Relaxed point defects in Cd6STe5 (P3m1)

Each is one defect in a periodic cell, named by the atoms that it adds and removes. Nearby atoms may have rearranged, and its site needn't be the most stable one. Unless it was free, the lattice is the bulk crystal's, which may come from another functional.

One Cd vacancy (Cd41S7Te35), relaxed in r2SCAN+rVV10:
83
Lattice="9.0602 7.8464 0 -11.3252 3.9232 0 -2.265 -3.9232 22.2128" pbc="T T T"
S -0.006 -0.001 2.519
S -6.798 3.921 2.516
S -2.266 3.93 2.515
S 2.265 3.921 2.526
S -4.536 7.848 2.515
S -0.004 7.847 2.524
S 4.528 7.85 2.525
Cd -9.065 2.617 3.119
Cd -4.532 2.62 3.117
Cd -0.004 2.615 3.115
Cd -6.795 6.535 3.121
Cd -2.27 6.543 3.12
Cd 2.264 6.539 3.121
Cd 6.79 6.539 3.123
Te -0.002 2.614 5.946
Te -9.061 2.618 5.952
Te -4.528 2.616 5.951
Te -6.785 6.528 5.957
Te 2.263 6.537 5.954
Te 6.783 6.533 5.958
Te -2.264 6.552 5.956
Cd -6.795 1.309 6.97
Cd -2.265 1.304 6.971
Cd -9.061 5.234 6.972
Cd -4.514 5.226 6.982
Cd -0.004 5.228 6.969
Cd 4.519 5.218 6.98
Cd -2.268 9.169 6.981
Te -6.794 1.308 9.782
Te -2.241 1.31 9.78
Te 2.25 1.325 9.78
Te -4.501 5.219 9.798
Te -0.006 5.209 9.778
Te 4.506 5.212 9.797
Te -2.267 9.186 9.797
Cd -4.509 0.003 10.79
Cd -6.807 3.94 10.79
Cd -4.528 7.847 10.797
Cd -0.007 7.827 10.79
Cd 0.01 0.008 10.922
Cd -2.258 3.909 10.913
Cd 2.254 3.926 10.917
Te -4.533 -0.048 13.601
Te -6.753 3.944 13.601
Te -4.53 7.848 13.609
Te -0.037 7.875 13.6
Te 0.022 0.343 13.681
Te -1.987 3.738 13.675
Te 1.961 3.774 13.677
Cd -2.121 -1.239 14.516
Cd -4.414 2.636 14.521
Cd -9.139 2.707 14.519
Cd 4.4 2.706 14.515
Cd -2.276 6.384 14.517
Cd 2.226 6.427 14.52
Te 0.003 2.615 17.037
Te -2.252 -1.282 17.36
Te -4.497 2.587 17.362
Te 4.504 2.611 17.358
Te -9.05 2.655 17.361
Te -2.244 6.515 17.36
Te 2.228 6.525 17.362
Cd -11.311 1.305 18.337
Cd -6.793 1.306 18.348
Cd -2.113 1.381 18.336
Cd 2.13 1.398 18.334
Cd -0.008 5.063 18.336
Cd -4.535 5.221 18.335
Cd 4.528 5.241 18.337
Te -4.532 -2.614 21.17
Te -11.326 1.307 21.171
Te -6.796 1.308 21.174
Te -2.255 1.31 21.164
Te 2.258 1.314 21.162
Te -4.529 5.228 21.169
Te -0.001 5.222 21.164
Cd -9.064 -0.008 22.184
Cd -4.523 0.002 22.184
Cd 0.005 0.002 22.197
Cd -6.8 3.929 22.184
Cd -2.263 3.919 22.196
Cd 2.261 3.923 22.196
Cd -4.532 7.844 22.188
